Relaxed structures from a DFT study of interstitial O in amorphous Ga-Zn oxide (Ga:Zn = 1:2)

They can include metastable forms and reference structures, such as a clean host or a free molecule. Learned potentials proposed many of the starting structures, and made any amorphous part.

A periodic cell (Ga24O85Zn48), relaxed in r2SCAN:
157
Lattice="12.5407 0 0 0 12.5407 0 0 0 12.5407" pbc="T T T"
Zn 11.231 7.21 0.02
O 6.953 11.588 0.019
O 11.837 0.587 0.094
Zn 2.13 11.083 0.055
Ga 7.263 7.736 0.211
O 6.825 3.091 0.391
O 0.383 10.291 0.42
O 8.913 1.245 0.546
Zn 0.92 3.95 0.645
Ga 5.601 10.491 0.567
O 2.113 5.455 0.909
O 9.617 6.467 0.879
O 4.508 1.475 1.003
Ga 10.133 4.701 0.957
Ga 11.674 11.509 1.026
O 9.982 10.868 1.053
Zn 2.636 1.073 1.2
Zn 7.036 4.814 1.266
Zn 8.379 11.919 1.259
Ga 3.232 6.851 1.369
Zn 12.104 1.647 1.744
O 11.829 4.497 1.657
O 12.255 7.323 1.667
Zn 0.75 8.898 1.706
O 1.385 2.433 1.933
O 8.882 3.919 2.149
O 7.361 7.929 2.062
O 2.585 8.358 2.132
Ga 8.899 2.044 2.198
O 2.43 11.894 2.152
O 5.293 10.009 2.314
O 4.763 6.642 2.379
Zn 5.404 2.099 2.602
O 4.104 3.614 2.737
Ga 0.065 5.874 2.707
Zn 9.2 7.338 2.668
O 12.223 12.266 2.652
O 10.545 1.692 2.933
Ga 5.705 8.262 2.866
O 7.293 1.691 3.038
O 6.623 4.814 3.148
Zn 4.077 11.292 3.071
Ga 2.322 3.409 3.241
O 7.983 11.418 3.19
O 1.489 5.004 3.55
Ga 4.864 5.113 3.5
O 10.008 8.845 3.532
O 0.601 9.716 3.489
Ga 1.225 11.468 3.558
O 5.092 0.292 3.789
Ga 8.241 4.51 3.936
Ga 6.948 0.142 4.01
Zn 2.407 8.88 3.992
O 9.259 5.974 4.071
Ga 11.187 0.413 4.178
Ga 9.042 10.223 4.206
Zn 11.752 8.615 4.295
O 12.227 6.684 4.392
O 2.863 10.748 4.52
O 5.26 8.345 4.639
O 2.51 2.47 4.824
O 10.308 11.428 4.907
O 0.405 12.388 5.045
O 4.061 5.389 5.083
Zn 4.122 1.217 5.201
Zn 1.391 5.94 5.275
O 8.246 3.427 5.407
Zn 10.654 6.035 5.388
O 5.234 2.747 5.548
O 2.218 7.752 5.561
O 10.658 1.348 5.71
O 8.126 9.687 5.701
O 7.358 0.557 5.76
Zn 4.19 7.189 5.751
Zn 1.262 1.371 5.857
Zn 6.239 9.329 5.985
Zn 3.585 3.775 6.079
O 11.438 4.416 6.123
Ga 6.892 2.38 6.165
Zn 10.063 3.065 6.204
O 12.233 9.191 6.173
Zn 11.917 11.086 6.21
Zn 9.343 0.102 6.263
Zn 3.402 11.089 6.332
O 2.999 0.498 6.64
O 1.796 4.793 6.825
O 5.334 10.88 6.832
O 9.992 6.87 7.028
Zn 8.59 8.269 7.045
Ga 1.367 8.646 6.964
O 0.487 2.172 7.387
Ga 0.181 3.964 7.358
O 6.732 8.092 7.469
Zn 6.92 11.789 7.532
O 4.023 6.956 7.626
Zn 11.247 8.255 7.643
O 2.276 10.096 7.571
O 8.708 12.156 7.947
O 6.806 2.195 8.005
O 11.428 11.634 7.96
O 9.59 3.367 8.101
Zn 3.075 5.463 8.225
O 4.015 3.444 8.252
Zn 10.056 5.277 8.302
O 0.461 7.724 8.278
Ga 2.733 0.824 8.431
Zn 12.033 0.859 8.425
O 9.742 9.211 8.523
Ga 5.486 7.432 8.607
Zn 4.864 10.582 8.738
Ga 9.896 11.064 8.836
O 11.954 4.666 8.949
Ga 8.317 2.512 9.017
O 2.993 2.619 8.962
O 1.216 0.207 9.272
Zn 1.917 10.89 9.322
O 3.721 12.024 9.273
Zn 5.592 2.995 9.478
Zn 0.428 6.232 9.468
O 6.634 11.161 9.531
O 5.867 6.037 9.704
O 4.983 8.9 9.666
O 9.319 6.146 9.842
O 2.232 5.424 9.906
O 11.447 1.616 10.107
Zn 9.64 7.964 10.086
O 7.411 3.627 10.282
Zn 7.629 5.567 10.39
O 8.507 1.346 10.484
Zn 11.496 3.497 10.506
Zn 2.514 3.64 10.646
Zn 6.743 9.545 10.558
O 9.826 11.396 10.62
Zn 7.056 0.013 10.794
O 5.478 1.354 10.784
O 1.986 9.701 10.817
Zn 4.028 0.044 11.127
Zn 0.622 1.128 11.115
Zn 0.301 8.942 11.136
Zn 10.265 0.61 11.312
O 4.37 3.873 11.302
O 0.223 6.902 11.296
O 10.967 8.722 11.329
Zn 3.827 8.953 11.271
O 0.81 3.197 11.439
Zn 4.948 5.787 11.383
O 8.254 8.632 11.419
Zn 1.958 6.255 11.658
Ga 8.303 2.687 11.832
O 2.257 0.441 11.932
O 9.935 3.699 11.941
Zn 9.643 10.006 11.927
O 3.673 7.14 12.078
Ga 5.216 2.51 12.233
O 4.063 10.869 12.165
O 6.806 5.994 12.32
O 5.83 8.847 12.293

A periodic cell (Ga24O85Zn48), relaxed in HSE06:
157
Lattice="12.5407 0 0 0 12.5407 0 0 0 12.5407" pbc="T T T"
Zn 11.238 7.213 0.036
Zn 2.122 11.089 0.04
O 6.944 11.586 0.026
O 11.839 0.574 0.097
Ga 7.25 7.75 0.208
O 6.831 3.099 0.384
O 0.383 10.286 0.43
O 8.907 1.25 0.557
Ga 5.593 10.492 0.568
Zn 0.935 3.953 0.659
O 2.139 5.449 0.895
O 9.633 6.454 0.897
O 4.509 1.496 0.999
Ga 10.136 4.693 0.973
O 9.98 10.876 1.037
Ga 11.672 11.502 1.028
Zn 2.643 1.072 1.202
Zn 7.046 4.817 1.261
Zn 8.375 11.917 1.263
Ga 3.236 6.853 1.365
Zn 12.111 1.627 1.75
O 11.834 4.498 1.661
O 12.284 7.314 1.666
Zn 0.764 8.896 1.716
O 1.388 2.432 1.94
O 7.347 7.935 2.055
O 2.592 8.348 2.141
Ga 8.904 2.045 2.205
O 8.887 3.914 2.164
O 2.426 11.902 2.161
O 5.283 10.01 2.309
O 4.76 6.644 2.379
Zn 5.407 2.095 2.599
Ga 0.059 5.87 2.712
Zn 9.181 7.338 2.677
O 12.216 12.254 2.652
O 4.102 3.611 2.752
O 10.547 1.68 2.931
Ga 5.697 8.266 2.866
O 7.299 1.69 3.038
O 6.62 4.814 3.141
Zn 4.075 11.299 3.078
Ga 2.321 3.409 3.246
O 7.981 11.423 3.201
O 1.488 5.004 3.543
Ga 4.863 5.115 3.491
O 10.005 8.85 3.521
O 0.605 9.717 3.492
Ga 1.222 11.468 3.556
O 5.096 0.297 3.793
Ga 8.225 4.51 3.94
Ga 6.949 0.149 4.013
Zn 2.408 8.886 3.997
O 9.234 5.974 4.079
Ga 11.182 0.408 4.178
Ga 9.042 10.221 4.202
Zn 11.751 8.614 4.285
O 12.213 6.676 4.387
O 2.86 10.752 4.521
O 5.259 8.344 4.637
O 2.51 2.473 4.825
O 10.307 11.424 4.901
O 0.402 12.395 5.032
O 4.074 5.384 5.076
Zn 4.124 1.223 5.206
Zn 1.384 5.941 5.269
O 8.237 3.429 5.407
Zn 10.642 6.019 5.382
O 5.236 2.74 5.571
O 2.215 7.749 5.562
O 10.641 1.341 5.7
Zn 4.189 7.179 5.747
O 8.129 9.666 5.684
O 7.354 0.563 5.76
Zn 1.264 1.371 5.856
Zn 6.246 9.323 5.983
Zn 3.589 3.778 6.069
O 11.435 4.407 6.122
Ga 6.895 2.381 6.174
Zn 10.059 3.058 6.205
O 12.236 9.194 6.165
Zn 11.915 11.089 6.204
Zn 9.331 0.09 6.25
Zn 3.399 11.086 6.336
O 2.997 0.497 6.643
O 1.787 4.796 6.824
O 5.335 10.874 6.834
O 9.992 6.865 7.019
Zn 8.588 8.26 7.043
Ga 1.361 8.645 6.958
O 0.482 2.177 7.38
Ga 0.176 3.965 7.355
O 6.732 8.085 7.468
Zn 6.915 11.797 7.547
O 4.035 6.946 7.623
Zn 11.248 8.248 7.623
O 2.27 10.088 7.566
O 8.715 12.122 7.931
O 6.82 2.193 8.01
O 11.437 11.635 7.956
O 9.581 3.368 8.1
Zn 3.059 5.471 8.22
O 4.006 3.428 8.263
Zn 10.053 5.278 8.303
O 0.459 7.713 8.26
Ga 2.734 0.825 8.43
Zn 12.043 0.86 8.433
O 9.755 9.203 8.518
Ga 5.487 7.431 8.604
Zn 4.866 10.585 8.738
Ga 9.909 11.054 8.824
O 11.956 4.668 8.946
Ga 8.319 2.521 9.028
O 3.011 2.617 8.951
O 1.225 0.215 9.275
Zn 1.914 10.895 9.31
O 3.718 12.027 9.267
Zn 5.599 2.99 9.476
Zn 0.428 6.236 9.473
O 6.623 11.175 9.538
O 5.871 6.05 9.706
O 4.984 8.899 9.66
O 9.309 6.155 9.831
O 2.23 5.425 9.905
O 11.451 1.62 10.111
Zn 9.63 7.969 10.092
O 7.414 3.626 10.287
Zn 7.627 5.565 10.393
O 8.508 1.353 10.491
Zn 11.516 3.496 10.512
Zn 2.521 3.642 10.635
Zn 6.731 9.552 10.558
O 9.841 11.393 10.603
Zn 7.051 0.022 10.806
O 5.474 1.359 10.79
O 1.976 9.717 10.815
Zn 4.023 0.042 11.123
Zn 0.623 1.134 11.124
Zn 0.296 8.944 11.15
Zn 10.272 0.603 11.302
O 4.373 3.877 11.308
O 0.234 6.914 11.297
O 10.96 8.712 11.339
Zn 3.822 8.961 11.262
O 0.822 3.202 11.448
Zn 4.952 5.793 11.382
O 8.242 8.641 11.42
Zn 1.965 6.26 11.654
Ga 8.313 2.687 11.841
O 2.259 0.443 11.936
Zn 9.646 10.01 11.913
O 9.934 3.701 11.955
O 3.674 7.15 12.079
Ga 5.222 2.52 12.231
O 4.062 10.871 12.165
O 6.809 6.008 12.325
O 5.826 8.859 12.29

A periodic cell (Ga24O85Zn48, charge -1, net moment 1 μB), relaxed in r2SCAN:
157
Lattice="12.5407 0 0 0 12.5407 0 0 0 12.5407" pbc="T T T"
Zn 11.228 7.195 0.009
Zn 2.119 11.076 0.045
O 6.958 11.552 0.024
O 11.833 0.635 0.106
Ga 7.252 7.734 0.205
O 6.837 3.099 0.383
O 0.37 10.326 0.415
O 8.907 1.235 0.518
Zn 0.984 3.918 0.62
Ga 5.587 10.483 0.577
Ga 10.154 4.686 0.948
O 9.616 6.445 0.867
O 4.543 1.473 1.035
O 1.913 5.602 1.049
O 10.005 10.881 1.044
Ga 11.685 11.555 1.028
Zn 2.673 1.073 1.214
Zn 7.059 4.818 1.241
Zn 8.391 11.909 1.246
Ga 3.202 6.912 1.38
O 11.862 4.486 1.612
O 12.2 7.376 1.676
Zn 0.711 8.94 1.703
Zn 12.113 1.694 1.758
O 1.416 2.44 1.953
O 8.898 3.909 2.143
O 7.365 7.922 2.059
O 2.557 8.418 2.139
Ga 8.895 2.033 2.171
O 2.439 11.903 2.175
O 5.299 10.006 2.326
O 4.74 6.678 2.376
Ga 0.195 5.883 2.592
Zn 9.222 7.325 2.65
Zn 5.395 2.107 2.66
O 4.1 3.638 2.735
O 12.241 12.303 2.66
O 10.537 1.696 2.934
Ga 5.726 8.27 2.888
O 7.299 1.66 3.016
O 6.632 4.828 3.119
Zn 4.072 11.271 3.086
O 7.995 11.384 3.164
Ga 2.341 3.396 3.292
Ga 4.874 5.141 3.469
O 10.024 8.839 3.503
O 0.579 9.75 3.499
O 1.489 4.968 3.602
Ga 1.233 11.493 3.571
O 5.098 0.249 3.809
Ga 8.245 4.508 3.914
Ga 6.955 0.104 3.98
Zn 2.37 8.899 4.008
O 9.244 5.98 4.073
Ga 11.2 0.427 4.182
Ga 9.063 10.209 4.19
O 12.238 6.665 4.324
Zn 11.761 8.582 4.277
O 2.859 10.755 4.546
O 5.281 8.362 4.66
O 2.568 2.486 4.888
O 10.335 11.418 4.885
O 4.143 5.415 5.084
O 0.428 12.415 5.061
Zn 4.131 1.157 5.249
Zn 1.325 5.934 5.295
Zn 10.68 6.021 5.349
O 5.33 2.659 5.366
O 8.258 3.41 5.374
O 2.2 7.746 5.548
O 7.426 0.508 5.715
O 10.684 1.337 5.728
O 8.145 9.652 5.672
Zn 4.176 7.215 5.765
Zn 1.3 1.384 5.914
Zn 6.252 9.382 6.004
Ga 6.939 2.314 6.099
Zn 3.79 3.779 6.055
O 11.411 4.398 6.136
Zn 10.05 3.044 6.206
O 12.234 9.156 6.168
Zn 11.959 11.058 6.19
Zn 9.392 0.047 6.273
Zn 3.392 11.089 6.368
O 3.004 0.494 6.707
O 5.347 10.939 6.841
O 1.707 4.917 6.89
O 9.999 6.863 6.997
Zn 8.581 8.246 7.031
Ga 1.371 8.611 6.983
Ga 0.172 3.985 7.371
O 0.546 2.196 7.458
O 6.719 8.115 7.474
Zn 11.235 8.25 7.646
O 2.238 10.092 7.562
Zn 6.89 11.948 7.579
O 3.935 7.118 7.651
O 6.757 1.987 7.944
O 4.36 3.958 7.924
O 11.404 11.637 7.912
O 8.717 12.159 7.954
O 9.464 3.369 8.061
Zn 3.135 5.487 8.219
Zn 10.011 5.263 8.279
O 0.444 7.773 8.348
Zn 12.033 0.845 8.424
Ga 2.708 0.82 8.521
O 9.727 9.205 8.521
Ga 5.446 7.49 8.611
Zn 4.893 10.615 8.744
Ga 9.895 11.057 8.833
Ga 8.214 2.497 9
O 11.89 4.662 8.954
O 3.328 2.365 9.245
Zn 5.331 2.707 9.237
O 1.169 0.141 9.295
Zn 1.911 10.844 9.334
O 3.678 11.954 9.32
Zn 0.441 6.194 9.434
O 6.646 11.205 9.55
O 5.805 6.128 9.741
O 4.993 8.953 9.693
O 9.227 6.151 9.784
O 2.226 5.39 9.896
O 11.44 1.62 10.096
Zn 9.598 7.948 10.082
O 7.325 3.598 10.245
Zn 7.547 5.528 10.326
O 8.495 1.345 10.467
Zn 11.493 3.495 10.521
Zn 2.538 3.564 10.542
Zn 6.747 9.581 10.579
O 9.875 11.398 10.618
Zn 7.045 0.033 10.845
O 5.483 1.352 10.834
O 1.979 9.655 10.834
Zn 4.015 0.06 11.14
Zn 0.622 1.126 11.112
Zn 0.303 8.861 11.066
Zn 10.255 0.631 11.31
O 0.2 6.838 11.284
O 10.967 8.691 11.294
Zn 3.824 8.94 11.282
O 0.815 3.2 11.419
Zn 4.924 5.759 11.409
O 8.253 8.66 11.438
O 4.213 3.949 11.584
Zn 1.937 6.184 11.662
Ga 8.274 2.708 11.787
O 9.919 3.699 11.924
Zn 9.689 10.004 11.921
O 2.247 0.439 11.957
O 3.618 7.123 12.095
Ga 5.197 2.553 12.249
O 4.051 10.869 12.184
O 6.804 5.997 12.31
O 5.807 8.836 12.304

A periodic cell (Ga24O85Zn48, charge -1, net moment 1 μB), relaxed in HSE06:
157
Lattice="12.5407 0 0 0 12.5407 0 0 0 12.5407" pbc="T T T"
Zn 11.236 7.197 0.032
Zn 2.113 11.084 0.028
O 6.952 11.559 0.025
O 11.834 0.612 0.104
Ga 7.239 7.751 0.206
O 6.843 3.089 0.398
O 0.371 10.316 0.426
O 8.909 1.239 0.544
Zn 0.989 3.922 0.634
Ga 5.582 10.492 0.572
O 9.637 6.433 0.899
O 4.542 1.488 1.003
Ga 10.165 4.679 0.981
O 1.958 5.58 1.014
O 9.994 10.887 1.038
Ga 11.677 11.54 1.028
Zn 2.678 1.075 1.205
Zn 7.064 4.814 1.237
Zn 8.38 11.913 1.257
Ga 3.208 6.905 1.364
O 11.872 4.489 1.636
O 12.239 7.365 1.681
Zn 0.738 8.934 1.714
Zn 12.12 1.663 1.757
O 1.416 2.437 1.957
O 7.352 7.938 2.054
O 2.576 8.404 2.14
Ga 8.905 2.037 2.19
O 8.905 3.906 2.168
O 2.435 11.916 2.18
O 5.288 10.013 2.315
O 4.742 6.674 2.361
Zn 5.408 2.097 2.619
Ga 0.172 5.879 2.62
O 4.103 3.626 2.748
Zn 9.192 7.327 2.668
O 12.228 12.284 2.658
O 10.548 1.689 2.937
Ga 5.707 8.275 2.87
O 7.308 1.667 3.029
O 6.628 4.83 3.113
Zn 4.071 11.287 3.088
O 7.986 11.401 3.187
Ga 2.34 3.4 3.285
Ga 4.872 5.14 3.453
O 10.008 8.844 3.511
O 0.587 9.747 3.501
O 1.499 4.981 3.585
Ga 1.228 11.491 3.564
O 5.102 0.265 3.806
Ga 8.224 4.507 3.925
Ga 6.953 0.126 3.999
Zn 2.38 8.905 4.004
O 9.213 5.98 4.088
Ga 11.194 0.422 4.184
Ga 9.054 10.216 4.196
O 12.217 6.657 4.332
Zn 11.756 8.585 4.266
O 2.857 10.76 4.539
O 5.267 8.356 4.638
O 2.555 2.491 4.878
O 10.327 11.42 4.883
O 0.42 12.42 5.045
O 4.144 5.417 5.063
Zn 4.122 1.173 5.241
Zn 1.323 5.936 5.284
O 5.313 2.662 5.429
O 8.242 3.413 5.382
Zn 10.66 6.002 5.351
O 2.194 7.746 5.542
O 7.404 0.523 5.739
O 10.662 1.336 5.719
O 8.138 9.657 5.675
Zn 4.171 7.205 5.753
Zn 1.296 1.385 5.905
Zn 3.765 3.795 6.038
Zn 6.249 9.34 5.987
Ga 6.931 2.33 6.132
O 11.41 4.388 6.13
Zn 10.041 3.044 6.212
O 12.232 9.164 6.157
Zn 11.948 11.064 6.183
Zn 9.377 0.053 6.269
Zn 3.382 11.085 6.365
O 2.995 0.487 6.698
O 5.337 10.893 6.84
O 1.701 4.901 6.871
O 9.993 6.857 6.993
Zn 8.582 8.243 7.035
Ga 1.361 8.612 6.967
O 0.529 2.195 7.441
Ga 0.163 3.982 7.369
O 6.722 8.092 7.463
O 3.953 7.115 7.639
Zn 11.238 8.235 7.621
O 2.231 10.082 7.556
Zn 6.914 11.827 7.555
O 4.359 4.002 7.926
O 11.408 11.643 7.907
O 8.716 12.1 7.934
O 6.77 2.072 7.978
O 9.464 3.376 8.065
Zn 3.077 5.53 8.206
Zn 10.012 5.265 8.291
O 0.445 7.74 8.305
Zn 12.034 0.85 8.431
Ga 2.691 0.814 8.509
O 9.749 9.195 8.518
Ga 5.454 7.481 8.605
Zn 4.879 10.608 8.748
Ga 9.915 11.042 8.823
Ga 8.22 2.545 9.043
O 11.898 4.66 8.953
O 3.302 2.373 9.186
Zn 5.274 2.619 9.19
O 1.166 0.141 9.294
Zn 1.903 10.845 9.32
O 3.67 11.958 9.308
Zn 0.427 6.202 9.452
O 6.632 11.198 9.548
O 5.841 6.143 9.744
O 4.991 8.94 9.684
O 9.256 6.169 9.794
O 2.214 5.39 9.895
O 11.445 1.626 10.101
Zn 9.607 7.966 10.096
O 7.425 3.632 10.325
Zn 7.577 5.555 10.357
O 8.498 1.348 10.48
Zn 11.519 3.496 10.538
Zn 2.554 3.562 10.528
Zn 6.73 9.574 10.577
O 9.887 11.39 10.602
Zn 7.051 0.034 10.833
O 5.48 1.354 10.816
O 1.969 9.675 10.833
Zn 4.008 0.059 11.131
Zn 0.622 1.131 11.116
Zn 0.297 8.882 11.114
Zn 10.263 0.621 11.294
O 0.213 6.865 11.291
O 10.96 8.693 11.329
Zn 3.818 8.947 11.272
O 0.832 3.202 11.429
Zn 4.936 5.763 11.394
O 8.241 8.664 11.439
O 4.232 3.949 11.561
Zn 1.948 6.189 11.653
Ga 8.308 2.707 11.818
Zn 9.675 10.012 11.917
O 2.247 0.438 11.954
O 9.958 3.685 11.97
O 3.628 7.133 12.085
Ga 5.217 2.563 12.225
O 4.052 10.873 12.178
O 6.808 6.014 12.325
O 5.805 8.85 12.303

A periodic cell (Ga24O85Zn48, charge -2), relaxed in r2SCAN:
157
Lattice="12.5407 0 0 0 12.5407 0 0 0 12.5407" pbc="T T T"
O 11.804 0.66 0.115
O 6.895 11.584 0.059
Ga 7.241 7.74 0.221
O 6.83 3.061 0.394
O 8.908 1.21 0.526
O 0.359 10.363 0.468
Zn 0.97 3.931 0.572
Ga 5.531 10.486 0.568
O 9.653 6.439 0.869
O 4.51 1.463 1.003
Ga 10.176 4.68 0.965
O 10.016 10.874 1.044
Ga 11.688 11.588 1.049
O 1.893 5.613 1.091
Zn 2.638 1.03 1.211
Zn 7.078 4.775 1.249
Zn 8.383 11.867 1.223
Ga 3.185 6.938 1.389
O 11.879 4.472 1.635
O 12.237 7.36 1.675
Zn 0.698 8.962 1.705
Zn 12.107 1.72 1.776
O 1.404 2.464 1.85
O 8.907 3.885 2.144
O 7.362 7.939 2.078
Ga 8.901 2.002 2.179
O 2.535 8.415 2.183
O 2.441 11.896 2.203
O 5.266 10.015 2.319
O 4.734 6.696 2.37
Zn 5.386 2.052 2.627
Ga 0.265 5.862 2.585
Zn 9.223 7.294 2.639
O 12.254 12.33 2.68
O 4.111 3.609 2.773
Ga 5.72 8.295 2.903
O 7.3 1.625 3.007
O 10.53 1.68 2.966
O 6.638 4.812 3.121
Zn 4.064 11.289 3.122
O 7.983 11.328 3.142
Ga 2.33 3.326 3.264
Ga 4.871 5.145 3.423
O 10.044 8.799 3.481
O 0.564 9.745 3.53
O 1.537 4.923 3.648
Ga 1.239 11.492 3.592
O 5.103 0.262 3.828
Ga 8.252 4.481 3.907
Ga 6.949 0.056 3.953
Zn 2.346 8.895 4.05
O 9.239 5.959 4.079
Ga 11.199 0.382 4.202
Ga 9.06 10.157 4.161
O 12.258 6.619 4.316
Zn 11.772 8.53 4.272
O 2.407 2.073 4.56
O 2.859 10.738 4.574
O 5.267 8.428 4.669
O 10.332 11.353 4.865
O 4.299 5.482 5.095
O 0.391 12.316 5.106
Zn 4.056 1.272 5.223
Zn 1.329 5.884 5.334
Zn 10.696 5.969 5.337
O 5.428 2.622 5.381
O 8.277 3.366 5.353
O 2.185 7.718 5.585
O 8.154 9.572 5.636
O 7.482 0.421 5.678
O 10.668 1.261 5.759
Zn 4.182 7.288 5.797
Zn 1.264 1.33 5.902
Zn 6.262 9.433 6.031
Ga 7.042 2.191 6.09
O 11.406 4.321 6.082
Zn 10.05 2.976 6.203
O 12.224 9.049 6.204
Zn 11.966 10.96 6.191
Zn 4.775 4.144 6.316
Zn 9.41 12.456 6.288
Zn 3.389 11.124 6.386
O 2.996 0.512 6.727
O 5.353 10.977 6.862
O 10.001 6.804 6.995
Zn 8.562 8.184 7.015
Ga 1.371 8.569 7.041
O 1.543 5.085 7.069
O 0.523 2.153 7.443
Ga 0.127 3.934 7.366
O 6.693 8.085 7.446
O 2.215 10.084 7.553
O 3.905 7.11 7.672
Zn 11.208 8.191 7.679
Zn 6.838 12.071 7.675
O 6.76 1.828 7.936
O 11.366 11.573 7.889
O 9.374 3.336 8.018
O 8.7 12.09 7.964
O 4.807 4.247 8.128
Zn 3.21 5.363 8.212
Zn 9.958 5.209 8.287
Zn 11.988 0.791 8.408
Ga 2.629 0.805 8.532
O 0.426 7.854 8.523
O 9.691 9.15 8.522
Ga 5.421 7.493 8.614
Zn 4.88 10.637 8.751
Ga 9.873 10.999 8.844
O 11.823 4.6 8.936
Ga 8.162 2.468 9.023
Zn 5.178 2.668 9.166
O 1.099 0.082 9.294
O 3.239 2.285 9.32
Zn 0.506 6.051 9.333
Zn 1.886 10.816 9.336
O 3.624 11.931 9.322
O 6.619 11.217 9.594
O 4.978 8.978 9.679
O 9.226 6.121 9.791
O 2.278 5.38 9.905
O 5.886 6.333 9.903
O 11.406 1.6 10.072
Zn 9.567 7.913 10.105
O 7.407 3.603 10.297
Zn 7.548 5.523 10.369
O 8.475 1.308 10.482
Zn 11.465 3.476 10.538
Zn 2.535 3.546 10.551
Zn 6.737 9.565 10.589
O 9.898 11.356 10.623
Zn 0.321 8.606 10.665
O 5.456 1.379 10.805
O 1.933 9.584 10.805
Zn 6.995 0.046 10.887
Zn 3.966 0.096 11.115
Zn 0.593 1.119 11.099
O 0.162 6.668 11.224
O 11.018 8.631 11.231
Zn 3.802 8.929 11.249
Zn 10.245 0.599 11.301
O 0.778 3.196 11.388
Zn 4.92 5.763 11.437
O 8.266 8.67 11.472
O 4.181 3.982 11.658
Zn 1.931 6.164 11.663
Ga 8.29 2.688 11.805
O 2.203 0.409 11.948
Zn 9.798 9.955 11.927
O 9.941 3.671 11.959
O 3.585 7.133 12.108
O 4.01 10.855 12.144
Ga 5.183 2.564 12.236
O 5.799 8.838 12.306
O 6.817 5.989 12.37
Zn 11.291 7.183 12.539
Zn 2.069 11.03 12.5

A periodic cell (Ga24O85Zn48, charge -2), relaxed in HSE06:
157
Lattice="12.5407 0 0 0 12.5407 0 0 0 12.5407" pbc="T T T"
Zn 11.303 7.185 0.011
O 11.809 0.645 0.119
O 6.887 11.58 0.067
Ga 7.229 7.754 0.223
O 6.841 3.065 0.385
O 8.905 1.212 0.534
O 0.363 10.364 0.481
Zn 0.976 3.926 0.596
Ga 5.517 10.491 0.567
O 9.671 6.431 0.889
O 4.511 1.485 1
Ga 10.181 4.677 0.983
O 10.012 10.881 1.029
O 1.918 5.601 1.072
Ga 11.685 11.577 1.052
Zn 2.645 1.026 1.21
Zn 7.085 4.776 1.238
Zn 8.376 11.864 1.231
Ga 3.183 6.934 1.384
O 11.883 4.482 1.647
O 12.271 7.359 1.672
Zn 0.721 8.966 1.713
Zn 12.116 1.693 1.783
O 1.405 2.46 1.869
O 7.347 7.948 2.076
Ga 8.906 2.003 2.18
O 8.915 3.881 2.157
O 2.547 8.401 2.194
O 2.442 11.928 2.241
O 5.251 10.019 2.313
O 4.734 6.696 2.362
Zn 5.387 2.051 2.624
Ga 0.253 5.866 2.598
Zn 9.2 7.296 2.651
O 12.239 12.315 2.684
O 4.108 3.612 2.79
Ga 5.704 8.301 2.898
O 7.307 1.623 3.004
O 10.531 1.669 2.963
O 6.635 4.807 3.106
Zn 4.062 11.299 3.137
O 7.98 11.334 3.156
Ga 2.328 3.337 3.272
Ga 4.874 5.151 3.411
O 10.037 8.803 3.478
O 0.571 9.748 3.534
O 1.542 4.941 3.636
Ga 1.237 11.493 3.597
O 5.11 0.272 3.833
Ga 8.236 4.477 3.907
Ga 6.952 0.068 3.958
O 9.21 5.957 4.086
Zn 2.349 8.9 4.056
Ga 11.191 0.376 4.202
Ga 9.057 10.156 4.163
O 12.238 6.615 4.316
Zn 11.771 8.534 4.262
O 2.409 2.118 4.591
O 2.858 10.737 4.581
O 5.255 8.433 4.66
O 10.33 11.348 4.863
O 4.325 5.49 5.084
O 0.386 12.325 5.098
Zn 4.052 1.29 5.224
Zn 1.318 5.886 5.332
Zn 10.677 5.956 5.331
O 5.438 2.617 5.404
O 8.266 3.368 5.353
O 2.177 7.716 5.587
O 8.153 9.56 5.629
O 7.479 0.428 5.679
O 10.649 1.257 5.746
Zn 4.178 7.282 5.794
Zn 1.266 1.331 5.904
Zn 6.264 9.417 6.026
Ga 7.048 2.191 6.103
O 11.401 4.316 6.077
Zn 10.046 2.974 6.198
O 12.224 9.056 6.199
Zn 11.963 10.968 6.19
Zn 4.79 4.154 6.304
Zn 9.4 12.451 6.279
Zn 3.393 11.123 6.391
O 2.997 0.512 6.729
O 5.357 10.963 6.869
O 10 6.801 6.987
Zn 8.558 8.176 7.015
Ga 1.361 8.569 7.034
O 1.527 5.086 7.066
O 0.509 2.159 7.434
Ga 0.118 3.936 7.361
O 6.69 8.063 7.436
O 2.213 10.074 7.544
O 3.912 7.109 7.67
Zn 11.206 8.185 7.659
Zn 6.842 12.059 7.684
O 6.772 1.834 7.946
O 11.371 11.577 7.89
O 8.701 12.052 7.949
O 9.364 3.332 8.013
O 4.782 4.236 8.117
Zn 3.201 5.37 8.208
Zn 9.954 5.206 8.288
Zn 11.995 0.795 8.419
Ga 2.634 0.797 8.53
O 0.422 7.851 8.512
O 9.701 9.143 8.521
Ga 5.424 7.484 8.61
Zn 4.886 10.63 8.757
Ga 9.884 10.989 8.834
O 11.822 4.599 8.933
Ga 8.166 2.475 9.034
Zn 5.172 2.664 9.152
O 1.106 0.087 9.293
O 3.242 2.263 9.332
Zn 0.509 6.045 9.332
Zn 1.882 10.817 9.314
O 3.621 11.921 9.314
O 6.612 11.225 9.601
O 4.987 8.966 9.676
O 9.217 6.132 9.776
O 2.277 5.373 9.905
O 5.885 6.322 9.892
O 11.412 1.605 10.083
Zn 9.561 7.918 10.113
O 7.434 3.607 10.309
Zn 7.549 5.525 10.369
O 8.481 1.312 10.487
Zn 11.487 3.478 10.548
Zn 2.551 3.544 10.552
Zn 0.31 8.594 10.646
Zn 6.729 9.572 10.595
O 9.91 11.351 10.608
O 5.46 1.38 10.811
O 1.915 9.596 10.795
Zn 6.995 0.052 10.898
Zn 3.962 0.101 11.102
Zn 0.595 1.129 11.108
O 0.171 6.672 11.218
O 11.014 8.622 11.242
Zn 3.799 8.935 11.241
Zn 10.252 0.591 11.295
O 0.792 3.203 11.403
Zn 4.924 5.773 11.436
O 8.258 8.675 11.476
O 4.198 3.983 11.654
Zn 1.937 6.163 11.659
Ga 8.308 2.688 11.81
O 2.205 0.409 11.949
Zn 9.799 9.958 11.916
O 9.95 3.672 11.978
O 3.585 7.143 12.108
O 4.006 10.852 12.136
Ga 5.196 2.568 12.231
O 5.796 8.849 12.309
O 6.821 6.006 12.373
Zn 2.048 11.025 12.436
